Relaxed surfaces of UHf3C4 (I-43m)

Miller indices refer to the conventional cell with roughly a = 9.5 Å. A slab's termination, or an adsorbate's site, needn't be the most stable one. Unless it was free, the lattice is the bulk crystal's, which may come from another functional.

A (100) slab (32 C, 24 Hf and 8 U atoms), relaxed in RPBE:
64
Lattice="9.5252 0 0 0 9.5252 0 0 0 22.6642" pbc="T T F"
U 8.316 1.209 7.668
U 1.209 8.316 7.668
C 1.153 1.153 7.777
C 5.998 1.172 7.766
C 8.353 3.528 7.766
C 1.172 5.998 7.766
C 3.528 8.353 7.766
C 8.372 8.372 7.777
Hf 3.611 1.189 7.926
Hf 1.189 3.611 7.926
C 3.563 3.563 7.854
Hf 5.958 3.567 7.862
Hf 8.336 5.914 7.926
Hf 3.567 5.958 7.862
C 5.962 5.962 7.854
Hf 5.914 8.336 7.926
C 3.568 1.19 10.142
C 8.346 1.179 10.081
C 5.998 3.527 10.075
C 1.19 3.568 10.142
C 3.527 5.998 10.075
C 8.335 5.957 10.142
C 1.179 8.346 10.081
C 5.957 8.335 10.142
Hf 5.992 1.149 10.176
Hf 1.162 1.162 10.186
Hf 8.376 3.534 10.176
U 3.56 3.56 10.156
Hf 1.149 5.992 10.176
U 5.965 5.965 10.156
Hf 3.534 8.376 10.176
Hf 8.364 8.364 10.186
Hf 3.534 1.149 12.489
C 5.957 1.19 12.522
Hf 8.364 1.162 12.479
Hf 1.149 3.534 12.489
U 5.965 3.56 12.508
C 8.335 3.568 12.522
C 1.19 5.957 12.522
U 3.56 5.965 12.508
Hf 8.376 5.992 12.489
C 3.568 8.335 12.522
Hf 1.162 8.364 12.479
Hf 5.992 8.376 12.489
C 1.179 1.179 12.583
C 3.527 3.527 12.589
C 5.998 5.998 12.589
C 8.346 8.346 12.583
Hf 5.914 1.189 14.739
Hf 8.336 3.611 14.739
Hf 1.189 5.914 14.739
Hf 3.611 8.336 14.739
Hf 3.567 3.567 14.802
C 5.962 3.563 14.811
C 3.563 5.962 14.811
Hf 5.958 5.958 14.802
C 3.528 1.172 14.898
C 8.372 1.153 14.887
C 1.172 3.528 14.898
C 8.353 5.998 14.898
C 1.153 8.372 14.887
C 5.998 8.353 14.898
U 1.209 1.209 14.997
U 8.316 8.316 14.997

A (100) slab with N added as an adsorbate (32 C, 24 Hf, 1 N and 8 U atoms), relaxed in RPBE with the first 32 atoms held:
65
Lattice="9.5252 0 0 0 9.5252 0 0 0 22.6642" pbc="T T F"
U 8.316 1.209 6.418
U 1.209 8.316 6.418
C 1.153 1.153 6.527
C 5.998 1.172 6.516
C 8.353 3.528 6.516
C 1.172 5.998 6.516
C 3.528 8.353 6.516
C 8.372 8.372 6.527
C 3.563 3.563 6.604
Hf 5.958 3.567 6.612
Hf 3.567 5.958 6.612
C 5.962 5.962 6.604
Hf 3.611 1.189 6.676
Hf 1.189 3.611 6.676
Hf 8.336 5.914 6.676
Hf 5.914 8.336 6.676
C 8.346 1.179 8.831
C 5.998 3.527 8.825
C 3.527 5.998 8.825
C 1.179 8.346 8.831
Hf 5.992 1.149 8.926
Hf 1.162 1.162 8.936
C 3.568 1.19 8.892
Hf 8.376 3.534 8.926
C 1.19 3.568 8.892
U 3.56 3.56 8.906
Hf 1.149 5.992 8.926
U 5.965 5.965 8.906
C 8.335 5.957 8.892
C 5.957 8.335 8.892
Hf 3.534 8.376 8.926
Hf 8.364 8.364 8.936
Hf 3.532 1.151 11.244
Hf 8.365 1.16 11.239
Hf 1.148 3.527 11.241
Hf 8.374 5.993 11.244
Hf 5.998 8.377 11.241
C 1.183 1.185 11.329
C 5.957 1.19 11.268
C 3.532 3.527 11.337
U 5.967 3.558 11.254
C 8.336 3.568 11.268
C 1.192 5.958 11.28
U 3.563 5.962 11.257
C 5.998 5.993 11.337
C 3.567 8.334 11.28
C 8.34 8.342 11.329
Hf 1.149 8.376 11.277
Hf 5.925 1.19 13.486
C 5.961 3.564 13.546
Hf 8.335 3.6 13.486
Hf 1.189 5.877 13.487
C 3.589 5.936 13.541
Hf 3.648 8.336 13.487
C 3.544 1.18 13.64
C 8.341 1.185 13.61
C 1.179 3.538 13.647
Hf 3.572 3.564 13.555
Hf 5.962 5.953 13.555
C 8.345 5.982 13.64
C 5.987 8.346 13.647
C 1.287 8.238 13.689
U 1.203 1.205 13.788
U 8.32 8.322 13.788
N 0.683 8.842 14.826
